Computed properties of MgAu4As2 (P42/mnm)

This crystal was derived from MgCu4P2 (P42/mnm; itself a constructed crystal) by replacing Cu by Au, then replacing P by As.

Method
PBEsol: plane-wave DFT (Quantum ESPRESSO), gave the structure
HSE06: hybrid DFT (VASP), at the PBEsol geometry
MACE-MPA-0: machine-learned potential, relaxed for itself
r2SCAN: meta-GGA DFT (VASP), relaxed for itself

Computing times, on virtual CPUs of a shared Intel Xeon server
Method | k-points | One run
PBEsol (Quantum ESPRESSO) | 4×4×8 | 2.6 min on 8 CPUs
r2SCAN-L (VASP) | 4×4×8 | not given
r2SCAN (VASP) | 4×4×8 | not given
HSE06 (VASP) | 4×4×8 | not given
MACE-MPA-0 | n/a | under 1 s on 1 CPU
One run is the wall time to compute the 14-atom cell from scratch, at fixed geometry with those k-points, plus any analysis of its bands, orbitals and charges, which differs between methods. HSE06 (VASP) takes its exact exchange from every second k-point along each axis.

A machine-learned potential finds that this structure, once disturbed, distorts and gains at least 135 meV per atom. HSE06 tends to make a metal's bands too wide and its moments too large, so a GGA is often nearer to measurement. The density of states is a broadened average over interpolated bands, and can be 20% or more from the value at the Fermi level itself.

Structure
The crystal is tetragonal, P42/mnm (No. 136), with a = 7.890 Å, c = 4.363 Å. Its sites are Mg 2a (0, 0, 0); As 4f (0.239, 0.239, 0); Au 8i (0.185, 0.554, 0).

Properties
Property | PBEsol | HSE06 | MACE-MPA-0 | r2SCAN
Formation energy (eV/atom) | 0.005 | n/a | −0.010 | −0.016
Volume per atom (Å³) | 19.40 | n/a | 20.83 | 21.05
Density of states within 0.4 eV of E_F (states/eV per atom) | 0.22 | 0.15 | n/a | 0.17

It has no band gap in PBEsol. It has none in HSE06 either.

Stability
At 0 K, MACE-MPA-0 finds it unstable, with imaginary vibration at the zone centre (down to 74i cm⁻¹).